Relaxed structures from a DFT study of F on O's site in amorphous In-Ga-Zn oxide (In:Ga:Zn = 1:1:2)

They can include metastable forms and reference structures, such as a clean host or a free molecule. Learned potentials proposed many of the starting structures, and made any amorphous part.

A periodic cell (FGa18In18O89Zn36, charge +1), relaxed in r2SCAN:
162
Lattice="12.801 0 0 0 12.801 0 0 0 12.801" pbc="T T T"
O 10.552 6.32 0.088
In 4.131 8.664 0.101
O 2.359 3.345 0.172
O 3.337 0.499 0.35
Zn 1.403 7.342 0.262
O 8.686 11.608 0.424
O 8.757 2.087 0.462
O 5.992 2.517 0.5
Zn 3.581 4.947 0.564
O 10.277 8.972 0.589
Zn 4.07 2.243 0.699
O 5.491 10.278 0.678
O 2.203 9.206 0.8
Zn 0.66 2.456 0.945
O 7.525 4.965 0.891
O 11.081 0.34 1.23
Zn 11.751 5.26 1.162
Ga 7.548 3.179 1.391
O 11.887 3.445 1.423
O 0.172 11.044 1.369
O 0.421 6.446 1.579
Zn 9.591 7.413 1.615
O 7.658 7.78 1.716
Zn 11.326 9.989 1.741
In 10.379 2.142 1.924
O 4.848 7.85 1.961
Ga 2.694 0.4 2.067
O 0.953 0.923 2.085
O 4.708 4.685 2.144
Zn 6.352 9.503 2.223
In 6.292 6.16 2.281
Zn 8.886 11.655 2.296
Ga 12.345 12.567 2.549
O 3.643 1.914 2.616
In 1.542 10.026 2.741
O 3.061 11.498 2.654
O 8.884 3.311 2.758
O 10.67 6.337 2.862
Ga 12.416 7.046 3.115
O 12.443 8.914 3.077
O 7.772 10.358 3.195
O 10.709 11.347 3.168
F 5.538 12.602 3.234
O 8.346 0.427 3.442
Ga 4.441 3.33 3.402
O 11.403 1.196 3.689
Ga 4.219 8.229 3.674
O 7.568 5.52 3.932
O 6.145 2.683 4
In 9.65 4.817 4.034
O 5.195 9.789 4.005
Ga 4.29 11.361 4.015
O 0.5 11.599 4.035
O 2.491 8.654 4.08
Ga 6.743 0.924 4.179
O 5.065 6.776 4.363
O 11.613 3.968 4.592
O 0.399 6.45 4.63
In 9.994 0.072 4.739
In 11.812 10.191 4.736
O 3.485 4.01 4.827
Ga 8.159 9.778 4.803
Ga 12.298 2.3 4.875
O 9.933 9.168 4.86
O 1.258 1.766 5.076
Zn 7.011 3.954 5.223
Zn 6.766 6.683 5.262
O 3.374 12.055 5.403
Zn 1.499 12.586 5.451
Zn 4.267 5.548 5.695
O 6.146 0.255 5.803
O 8.823 3.697 5.828
O 10.169 6.175 5.773
In 1.524 7.738 5.794
O 7.705 8.217 5.823
Ga 2.386 2.973 5.893
In 12.265 5.281 6.103
Ga 9.604 7.841 6.062
O 10.962 11.584 6.094
O 0.154 9.235 6.178
O 8.842 0.73 6.299
O 11.557 1.749 6.494
O 6.103 5.261 6.512
O 7.955 10.705 6.487
Zn 4.34 0.317 6.636
O 3.103 6.682 6.709
O 1.181 3.976 6.92
Ga 7.477 12.523 6.929
O 3.615 2.136 6.959
Zn 9.719 2.337 6.957
Zn 9.423 4.972 7.166
Zn 9.854 10.517 7.328
O 0.364 6.683 7.442
Zn 6.858 9.3 7.411
O 0.97 12.248 7.404
Zn 11.819 0 7.488
Zn 0.884 10.364 7.543
O 11.211 4.389 7.748
O 10.074 8.552 7.697
Zn 12.599 2.863 7.96
Zn 3.766 7.852 8.079
Zn 1.822 5.417 8.169
Zn 11.938 7.915 8.235
O 2.463 9.428 8.231
Zn 6.598 5.999 8.252
O 5.131 9.344 8.299
O 4.379 12.698 8.504
O 8.441 5.485 8.682
O 7.313 7.974 8.734
O 7.487 12.465 8.723
O 10.505 11.623 8.779
O 9.512 2.158 8.895
O 12.373 1.157 9.043
In 3.815 2.234 8.973
O 12.665 9.534 9.101
In 3.776 10.8 9.24
Zn 1.143 0.057 9.388
Zn 9.203 0.242 9.382
O 2.493 6.758 9.437
Zn 8.633 3.707 9.581
O 2.905 4.126 9.628
Zn 11.494 5.13 9.611
O 5.188 6.386 9.568
In 9.153 7.546 9.566
Zn 5.997 0.184 9.848
O 0.043 3.775 9.83
O 11.164 6.959 9.864
In 1.66 8.558 10.025
Ga 11.324 10.48 9.983
O 5.512 2.089 10.104
O 2.455 1.293 10.234
In 5.805 8.499 10.185
In 11.226 2.279 10.467
Ga 3.623 5.684 10.544
O 10.074 9.276 10.643
O 1.948 11.375 10.569
O 10.22 4.097 10.821
O 3.678 9.062 10.79
O 4.873 11.611 10.888
In 1.552 3.025 11.038
O 7.409 4.097 11.021
O 9.988 0.603 11.171
Zn 6.352 5.827 11.275
O 8.179 6.855 11.331
O 7.254 9.743 11.387
Zn 3.272 12.661 11.43
Ga 5.943 3.109 11.541
O 12.034 11.26 11.463
O 6.99 0.061 11.641
O 4.777 4.591 11.709
O 0.39 8.425 11.711
Zn 11.233 7.865 11.78
O 12.754 1.794 11.923
O 5.676 7.503 12.065
Zn 9.192 10.119 12.143
Ga 6.265 11.212 12.107
In 9.024 5.109 12.184
Zn 11.7 0.137 12.265
O 2.944 6.432 12.264
In 0.968 10.467 12.302
Ga 8.591 0.474 12.399
Zn 7.415 8.159 12.654

A periodic cell (FGa18In18O89Zn36, charge +1), relaxed in HSE06:
162
Lattice="12.801 0 0 0 12.801 0 0 0 12.801" pbc="T T T"
O 10.539 6.307 0.083
In 4.144 8.699 0.104
O 2.364 3.325 0.156
Zn 1.416 7.343 0.255
O 3.358 0.482 0.362
O 8.72 11.611 0.433
O 8.77 2.064 0.477
O 6.008 2.522 0.494
Zn 3.574 4.931 0.549
O 10.276 8.965 0.593
Zn 4.089 2.222 0.712
O 5.507 10.278 0.68
O 2.212 9.215 0.787
Zn 0.662 2.451 0.939
O 7.54 4.957 0.888
O 11.107 0.354 1.235
Zn 11.751 5.266 1.165
Ga 7.571 3.175 1.377
O 11.892 3.448 1.418
O 0.175 11.037 1.361
O 0.408 6.468 1.571
Zn 9.583 7.4 1.605
O 7.644 7.761 1.711
Zn 11.318 9.999 1.744
In 10.398 2.148 1.917
O 4.844 7.843 1.944
Ga 2.699 0.4 2.067
O 0.963 0.921 2.085
O 4.709 4.679 2.143
Zn 6.344 9.49 2.237
In 6.291 6.145 2.274
Zn 8.853 11.652 2.312
Ga 12.353 12.571 2.548
O 3.65 1.911 2.623
O 8.902 3.309 2.748
In 1.532 10.026 2.726
O 3.042 11.499 2.668
O 10.664 6.33 2.86
Ga 12.402 7.054 3.105
O 12.434 8.92 3.081
O 7.768 10.332 3.215
O 10.698 11.351 3.169
F 5.527 12.593 3.269
Ga 4.44 3.33 3.406
O 8.326 0.41 3.472
Ga 4.205 8.22 3.648
O 11.398 1.2 3.694
O 7.568 5.514 3.921
O 6.135 2.68 4.022
In 9.648 4.81 4.033
O 2.476 8.638 4.037
O 5.163 9.78 3.997
Ga 4.268 11.351 4.024
O 0.494 11.603 4.022
Ga 6.731 0.927 4.2
O 5.065 6.779 4.339
O 11.606 3.968 4.601
O 0.379 6.448 4.617
In 9.997 0.07 4.729
In 11.817 10.204 4.729
O 3.492 4.003 4.838
Ga 8.17 9.779 4.823
Ga 12.294 2.303 4.879
O 9.941 9.183 4.891
O 1.252 1.776 5.085
Zn 7.01 3.962 5.229
Zn 6.765 6.689 5.239
O 3.376 12.058 5.414
Zn 1.498 12.589 5.452
Zn 4.261 5.568 5.681
O 6.154 0.278 5.832
O 8.821 3.7 5.829
O 10.164 6.18 5.762
In 1.505 7.736 5.752
O 7.712 8.214 5.824
Ga 2.384 2.976 5.902
In 12.261 5.283 6.096
Ga 9.607 7.84 6.068
O 0.197 9.265 6.14
O 10.967 11.59 6.08
O 8.862 0.711 6.297
O 11.561 1.759 6.497
O 6.096 5.283 6.503
O 7.951 10.704 6.496
Zn 4.341 0.319 6.653
O 3.094 6.728 6.67
Zn 9.716 2.329 6.949
O 1.182 3.99 6.916
Ga 7.49 12.526 6.935
O 3.595 2.136 6.984
Zn 9.433 4.977 7.158
Zn 9.871 10.516 7.317
O 0.352 6.695 7.415
Zn 6.863 9.295 7.422
O 0.961 12.241 7.408
Zn 11.824 0.01 7.486
Zn 0.888 10.354 7.551
O 11.219 4.407 7.744
O 10.074 8.543 7.701
Zn 12.593 2.877 7.963
Zn 3.74 7.889 8.052
Zn 1.809 5.443 8.156
Zn 6.601 5.991 8.252
Zn 11.93 7.895 8.264
O 5.133 9.34 8.315
O 2.473 9.462 8.269
O 4.375 12.685 8.518
O 8.444 5.481 8.675
O 7.315 7.974 8.748
O 7.498 12.483 8.723
O 10.518 11.613 8.777
O 9.523 2.164 8.891
O 12.376 1.169 9.046
In 3.815 2.254 8.985
O 12.67 9.517 9.105
In 3.791 10.804 9.264
Zn 1.154 0.067 9.379
Zn 9.222 0.245 9.377
O 2.506 6.776 9.416
Zn 8.637 3.705 9.583
O 2.898 4.13 9.633
Zn 11.473 5.115 9.622
O 5.197 6.37 9.578
In 9.146 7.548 9.574
O 0.04 3.777 9.845
Zn 6.002 0.189 9.85
O 11.14 6.947 9.873
In 1.681 8.562 10.036
Ga 11.331 10.47 9.981
O 5.504 2.094 10.107
O 2.458 1.308 10.229
In 5.797 8.478 10.182
In 11.233 2.278 10.468
Ga 3.618 5.683 10.537
O 10.076 9.274 10.639
O 1.951 11.382 10.596
O 10.215 4.08 10.835
O 3.684 9.067 10.802
O 4.878 11.617 10.896
In 1.548 3.024 11.036
O 7.412 4.092 11.023
O 9.993 0.613 11.171
Zn 6.34 5.82 11.271
O 8.168 6.848 11.325
O 7.25 9.731 11.395
Zn 3.27 12.673 11.432
Ga 5.947 3.113 11.54
O 12.034 11.253 11.459
O 7.008 0.043 11.646
O 4.777 4.582 11.704
O 0.403 8.43 11.7
Zn 11.229 7.865 11.785
O 12.754 1.796 11.913
O 5.652 7.506 12.055
Zn 9.192 10.112 12.146
Ga 6.269 11.204 12.099
In 9.017 5.115 12.17
O 2.918 6.398 12.238
Zn 11.699 0.135 12.261
In 0.961 10.463 12.297
Ga 8.603 0.465 12.402
Zn 7.39 8.14 12.65

A periodic cell (Ga18In18O90Zn36), relaxed in r2SCAN:
162
Lattice="12.801 0 0 0 12.801 0 0 0 12.801" pbc="T T T"
O 10.603 6.257 0.07
In 4.171 8.665 0.137
O 2.364 3.316 0.181
O 3.327 0.464 0.347
Zn 1.439 7.317 0.264
O 8.666 11.565 0.429
O 8.745 2.015 0.51
O 5.987 2.45 0.497
Zn 3.603 4.946 0.579
O 10.324 8.918 0.587
Zn 4.065 2.211 0.705
O 5.478 10.332 0.651
O 2.22 9.189 0.796
O 7.504 4.871 0.883
Zn 0.678 2.419 0.959
Zn 11.788 5.205 1.16
O 11.067 0.276 1.254
Ga 7.53 3.112 1.44
O 11.9 3.391 1.449
O 0.187 10.997 1.387
O 0.461 6.397 1.573
Zn 9.64 7.33 1.6
O 7.754 7.595 1.689
Zn 11.361 9.919 1.758
O 4.681 7.64 1.893
In 10.385 2.09 1.951
Ga 2.7 0.36 2.069
O 0.951 0.875 2.082
O 4.732 4.633 2.134
In 6.3 6.151 2.268
Zn 9.014 11.672 2.286
Zn 6.163 10.555 2.39
O 3.605 1.895 2.618
Ga 12.362 12.512 2.571
O 3.021 11.475 2.698
O 8.916 3.286 2.764
In 1.566 9.974 2.762
O 10.727 6.272 2.86
Ga 12.463 6.986 3.116
O 12.476 8.855 3.093
O 7.893 10.319 3.145
O 10.773 11.296 3.182
O 5.606 12.392 3.16
Ga 4.471 3.283 3.383
O 8.416 0.402 3.47
Ga 4.278 8.223 3.592
O 11.428 1.152 3.712
O 6.191 2.62 3.89
O 7.591 5.45 3.929
Ga 6.672 0.775 4.038
In 9.674 4.784 4.036
O 5.141 9.816 3.991
O 2.528 8.59 4.065
Ga 4.277 11.462 4.067
O 0.519 11.56 4.068
O 5.125 6.788 4.351
O 11.631 3.934 4.61
O 0.436 6.391 4.636
In 10.021 0.032 4.778
O 3.527 3.98 4.817
Ga 8.179 9.726 4.766
In 11.844 10.138 4.751
Ga 12.322 2.269 4.886
O 9.958 9.125 4.861
O 1.284 1.747 5.083
Zn 7.04 3.863 5.164
Zn 6.819 6.628 5.249
O 3.36 12.053 5.496
Zn 1.492 12.565 5.488
Zn 4.315 5.539 5.652
O 6.203 0.356 5.824
O 8.841 3.642 5.834
O 10.182 6.143 5.78
In 1.569 7.696 5.771
O 7.727 8.183 5.816
Ga 2.412 2.965 5.888
In 12.278 5.251 6.119
Ga 9.62 7.812 6.075
O 11.006 11.525 6.109
O 0.194 9.182 6.185
O 8.981 0.616 6.436
O 11.596 1.726 6.514
O 6.137 5.208 6.492
O 7.953 10.677 6.453
Zn 4.4 0.356 6.634
O 3.135 6.635 6.705
O 1.199 3.951 6.926
Ga 7.496 12.508 6.916
O 3.641 2.155 6.97
Zn 9.751 2.313 6.977
Zn 9.422 4.934 7.162
Zn 9.847 10.498 7.327
O 0.385 6.654 7.444
Zn 6.874 9.272 7.397
O 0.961 12.213 7.436
Zn 0.894 10.329 7.548
Zn 11.812 12.768 7.512
O 10.089 8.527 7.707
O 11.216 4.358 7.76
Zn 12.619 2.836 7.977
Zn 3.783 7.828 8.068
Zn 1.855 5.403 8.157
Zn 6.604 5.954 8.237
Zn 11.957 7.884 8.242
O 2.482 9.408 8.235
O 5.147 9.318 8.295
O 4.382 12.699 8.5
O 8.452 5.46 8.681
O 7.327 7.95 8.728
O 7.487 12.412 8.715
O 10.505 11.586 8.792
O 9.52 2.134 8.918
In 3.813 2.217 8.986
O 12.373 1.128 9.063
O 12.679 9.502 9.112
In 3.795 10.787 9.218
Zn 1.14 0.024 9.408
Zn 9.2 0.212 9.377
O 2.529 6.75 9.42
Zn 8.644 3.688 9.593
O 2.903 4.105 9.632
Zn 11.489 5.096 9.629
O 5.21 6.348 9.567
In 9.155 7.514 9.588
Zn 6.005 0.184 9.818
O 0.042 3.743 9.846
O 11.173 6.929 9.864
In 1.696 8.541 10.04
Ga 11.333 10.446 9.993
O 5.513 2.077 10.111
O 2.453 1.272 10.243
In 5.819 8.461 10.184
In 11.224 2.25 10.484
Ga 3.634 5.654 10.544
O 1.962 11.345 10.572
O 10.084 9.246 10.655
O 10.22 4.069 10.846
O 3.703 9.051 10.807
O 4.886 11.602 10.857
O 7.415 4.07 11.019
In 1.554 3.004 11.055
O 9.996 0.568 11.178
Zn 6.37 5.809 11.288
O 8.181 6.837 11.354
O 7.256 9.704 11.406
Zn 3.285 12.631 11.427
O 12.053 11.238 11.466
O 7.02 0.04 11.598
Ga 5.955 3.087 11.557
O 4.794 4.57 11.715
O 0.412 8.398 11.713
Zn 11.258 7.826 11.781
O 12.753 1.762 11.938
O 5.678 7.489 12.061
Ga 6.285 11.201 12.053
In 9.014 5.087 12.216
O 2.913 6.356 12.225
Zn 9.197 10.056 12.177
Zn 11.702 0.106 12.286
In 0.982 10.441 12.313
Ga 8.599 0.434 12.403
Zn 7.369 8.17 12.749

A periodic cell (FGa18In18O89Zn36, charge -1), relaxed in r2SCAN:
162
Lattice="12.801 0 0 0 12.801 0 0 0 12.801" pbc="T T T"
O 5.8 2.416 0.084
O 10.591 6.246 0.132
In 4.164 8.65 0.142
O 2.337 3.381 0.151
O 8.731 2.177 0.301
Zn 1.444 7.395 0.335
O 3.187 0.449 0.366
O 8.652 11.646 0.358
Zn 3.982 2.207 0.592
Zn 3.581 4.943 0.576
O 10.346 8.974 0.602
O 5.539 10.309 0.624
O 7.294 4.879 0.753
O 2.268 9.271 0.867
Zn 0.67 2.394 0.953
O 11.091 0.359 1.217
Ga 7.276 3.003 1.266
Zn 11.793 5.219 1.265
O 11.919 3.392 1.412
O 0.252 11.086 1.406
O 0.466 6.442 1.61
Zn 9.659 7.388 1.62
O 7.742 7.688 1.71
Zn 11.444 9.961 1.749
In 10.307 2.146 1.905
O 4.945 7.942 2.033
Ga 2.765 0.392 2.16
O 1.006 0.926 2.161
O 4.711 4.712 2.16
Zn 8.991 11.696 2.22
In 6.325 6.16 2.34
Zn 6.307 9.698 2.261
O 9.074 3.644 2.488
O 3.686 1.976 2.551
Ga 12.355 12.599 2.561
In 1.696 10.159 2.841
O 10.752 6.401 2.91
O 3.278 11.584 2.858
Ga 6.874 1.494 3.122
Ga 12.492 7.094 3.14
O 12.559 8.955 3.101
O 7.875 10.378 3.139
O 10.759 11.332 3.135
F 5.737 12.74 3.137
O 8.572 0.614 3.164
Ga 4.424 3.371 3.451
O 11.398 1.195 3.687
Ga 4.305 8.334 3.753
In 9.666 4.855 4.029
O 7.548 5.507 3.983
O 2.555 8.685 4.135
O 5.314 9.87 4.074
O 0.501 11.625 4.051
O 5.945 2.672 4.336
Ga 4.606 11.579 4.329
O 5.049 6.821 4.445
O 11.626 3.992 4.623
In 9.927 0.09 4.698
O 0.456 6.473 4.657
In 11.819 10.212 4.734
O 3.371 4.082 4.81
O 9.961 9.14 4.846
Ga 8.173 9.741 4.755
Ga 12.232 2.301 4.895
O 1.185 1.774 5.123
Zn 6.967 3.924 5.341
Zn 6.754 6.65 5.331
O 3.222 11.929 5.513
Zn 1.453 12.608 5.479
Zn 4.232 5.558 5.732
O 8.812 3.695 5.823
O 10.175 6.173 5.782
In 1.555 7.775 5.832
O 7.724 8.191 5.813
O 5.776 12.369 5.753
Ga 2.332 2.997 5.881
O 8.594 0.728 6.125
In 12.272 5.315 6.11
Ga 9.614 7.841 6.078
O 10.912 11.618 6.067
O 0.173 9.274 6.183
O 8.013 10.641 6.445
O 11.427 1.731 6.489
O 6.059 5.267 6.589
Zn 4.206 0.234 6.705
Ga 7.287 12.411 6.722
O 3.062 6.656 6.791
O 3.549 2.101 6.905
Zn 9.545 2.233 6.917
O 1.142 3.979 6.944
Zn 9.438 4.941 7.163
Zn 9.84 10.518 7.32
O 0.342 6.717 7.448
Zn 6.886 9.302 7.419
O 0.918 12.238 7.453
Zn 11.783 12.799 7.493
Zn 0.93 10.355 7.568
O 10.079 8.545 7.717
O 11.219 4.429 7.774
Zn 12.526 2.873 7.939
Zn 3.828 7.789 8.148
Zn 1.775 5.422 8.2
Zn 6.573 5.999 8.342
Zn 11.924 7.922 8.271
O 2.484 9.355 8.257
O 5.182 9.393 8.331
O 7.411 12.457 8.544
O 4.221 12.71 8.586
O 8.443 5.503 8.661
O 7.337 7.969 8.764
O 10.486 11.615 8.78
O 9.447 2.135 8.86
In 3.724 2.235 8.912
O 12.371 1.175 9.022
O 12.674 9.538 9.124
Zn 9.091 0.212 9.321
In 3.783 10.759 9.269
Zn 1.152 0.069 9.396
O 4.979 6.558 9.38
Zn 8.625 3.72 9.558
O 2.895 4.125 9.61
Zn 11.493 5.137 9.643
O 2.269 6.679 9.601
In 9.148 7.5 9.636
Zn 5.964 0.193 9.727
O 5.583 2.162 9.75
O 0.02 3.772 9.835
O 11.179 6.963 9.915
Ga 11.326 10.487 9.994
In 1.646 8.568 10.073
In 5.829 8.464 10.201
O 2.448 1.31 10.275
In 11.209 2.255 10.45
Ga 3.608 5.742 10.532
O 1.955 11.362 10.575
O 10.093 9.271 10.659
O 10.206 4.069 10.809
O 3.693 9.049 10.818
O 7.385 4.129 10.95
O 4.895 11.624 10.886
In 1.528 3.05 11.035
O 10.006 0.565 11.096
Ga 5.863 3.145 11.236
O 7.079 0.025 11.437
O 8.254 6.8 11.438
O 7.299 9.713 11.376
Zn 3.298 12.649 11.433
O 12.048 11.248 11.484
O 4.745 4.656 11.605
Zn 6.426 5.731 11.821
Zn 11.255 7.836 11.827
O 0.409 8.461 11.789
O 12.755 1.775 11.903
Ga 6.336 11.218 12.04
O 5.718 7.506 12.083
Zn 9.25 10.134 12.16
Zn 11.7 0.133 12.256
Ga 8.596 0.525 12.312
In 9.064 4.973 12.294
In 1.015 10.506 12.347
O 3.02 6.519 12.366
Zn 7.47 8.184 12.688

A periodic cell (FGa18In18O89Zn36, charge -1), relaxed in HSE06:
162
Lattice="12.801 0 0 0 12.801 0 0 0 12.801" pbc="T T T"
O 5.799 2.41 0.064
O 2.341 3.367 0.133
O 10.582 6.225 0.12
In 4.177 8.68 0.144
O 8.739 2.155 0.316
Zn 1.459 7.399 0.331
O 3.2 0.434 0.373
O 8.682 11.644 0.365
Zn 3.99 2.188 0.597
Zn 3.575 4.934 0.564
O 10.352 8.961 0.602
O 5.541 10.324 0.62
O 7.312 4.851 0.746
Zn 0.673 2.388 0.948
O 2.277 9.276 0.856
O 11.109 0.375 1.222
Ga 7.27 2.975 1.248
Zn 11.798 5.226 1.265
O 11.928 3.397 1.403
O 0.256 11.076 1.402
O 0.462 6.459 1.605
Zn 9.664 7.366 1.607
O 7.749 7.634 1.692
Zn 11.438 9.962 1.759
In 10.329 2.158 1.894
O 4.951 7.953 2.023
Ga 2.765 0.394 2.159
O 1.008 0.92 2.157
O 4.716 4.717 2.156
Zn 8.961 11.684 2.238
In 6.337 6.145 2.331
Zn 6.259 9.748 2.287
O 9.091 3.604 2.536
O 3.679 1.982 2.552
Ga 12.357 12.6 2.561
In 1.689 10.162 2.833
O 10.758 6.387 2.906
O 3.256 11.59 2.873
Ga 6.878 1.497 3.126
Ga 12.489 7.096 3.135
O 12.551 8.954 3.107
O 7.867 10.338 3.15
O 10.753 11.332 3.134
O 8.543 0.574 3.2
F 5.718 12.746 3.157
Ga 4.429 3.373 3.447
O 11.395 1.196 3.692
Ga 4.293 8.332 3.733
In 9.672 4.845 4.034
O 7.553 5.508 3.974
O 0.495 11.625 4.04
O 2.543 8.677 4.102
O 5.272 9.881 4.075
O 5.948 2.68 4.33
Ga 4.587 11.59 4.346
O 5.047 6.833 4.428
O 11.628 3.993 4.638
O 0.449 6.471 4.649
In 9.934 0.092 4.693
In 11.825 10.22 4.731
O 3.383 4.075 4.816
Ga 8.188 9.737 4.77
Ga 12.228 2.303 4.898
O 9.972 9.149 4.869
O 1.181 1.786 5.129
Zn 6.969 3.936 5.337
Zn 6.753 6.659 5.306
O 3.216 11.959 5.52
Zn 1.442 12.614 5.477
Zn 4.229 5.579 5.719
O 8.809 3.701 5.834
O 10.178 6.178 5.771
In 1.546 7.774 5.8
O 7.734 8.188 5.814
O 5.771 12.364 5.774
Ga 2.333 3.003 5.883
O 8.612 0.707 6.129
In 12.275 5.317 6.106
Ga 9.619 7.839 6.082
O 10.914 11.62 6.053
O 0.212 9.296 6.152
O 11.43 1.734 6.489
O 8.011 10.636 6.452
O 6.058 5.288 6.577
Zn 4.206 0.241 6.726
Ga 7.291 12.411 6.721
O 3.056 6.691 6.766
O 3.533 2.11 6.928
Zn 9.543 2.227 6.909
O 1.145 3.99 6.941
Zn 9.451 4.952 7.157
Zn 9.853 10.517 7.309
O 0.333 6.726 7.427
Zn 6.89 9.297 7.431
Zn 11.784 0.005 7.494
O 0.907 12.231 7.458
Zn 0.938 10.344 7.575
O 10.084 8.539 7.716
O 11.229 4.444 7.771
Zn 12.523 2.885 7.941
Zn 1.771 5.449 8.184
Zn 3.808 7.788 8.167
Zn 6.577 5.997 8.337
Zn 11.92 7.907 8.295
O 2.498 9.386 8.293
O 5.189 9.386 8.355
O 7.412 12.474 8.54
O 4.209 12.7 8.602
O 8.449 5.502 8.656
O 7.343 7.968 8.777
O 10.494 11.607 8.779
O 9.454 2.138 8.855
In 3.716 2.259 8.922
O 12.374 1.188 9.023
O 12.678 9.526 9.129
Zn 9.1 0.215 9.316
In 3.803 10.759 9.287
Zn 1.161 0.076 9.384
O 4.986 6.554 9.385
Zn 8.629 3.718 9.556
O 2.882 4.136 9.622
O 2.297 6.713 9.572
In 9.143 7.5 9.642
Zn 5.965 0.2 9.726
Zn 11.473 5.122 9.652
O 5.564 2.168 9.751
O 0.014 3.772 9.852
O 11.159 6.952 9.921
Ga 11.331 10.479 9.992
In 1.665 8.585 10.084
In 5.83 8.448 10.203
O 2.447 1.325 10.267
In 11.214 2.251 10.45
Ga 3.603 5.748 10.533
O 1.953 11.361 10.603
O 10.092 9.268 10.652
O 10.199 4.049 10.82
O 3.704 9.054 10.832
O 7.383 4.125 10.941
O 4.901 11.634 10.889
In 1.519 3.047 11.033
O 10.01 0.575 11.096
Ga 5.861 3.153 11.228
O 7.098 0.009 11.44
O 8.242 6.794 11.429
O 7.294 9.7 11.39
Zn 3.29 12.653 11.431
O 12.043 11.239 11.484
O 4.748 4.656 11.597
Zn 6.419 5.725 11.825
Zn 11.255 7.834 11.828
O 0.422 8.465 11.779
O 12.753 1.774 11.894
Ga 6.338 11.214 12.028
O 5.699 7.503 12.079
Zn 9.256 10.124 12.163
Zn 11.696 0.13 12.254
Ga 8.608 0.512 12.318
In 9.052 4.98 12.271
O 3.002 6.493 12.339
In 1.003 10.5 12.348
Zn 7.449 8.165 12.692
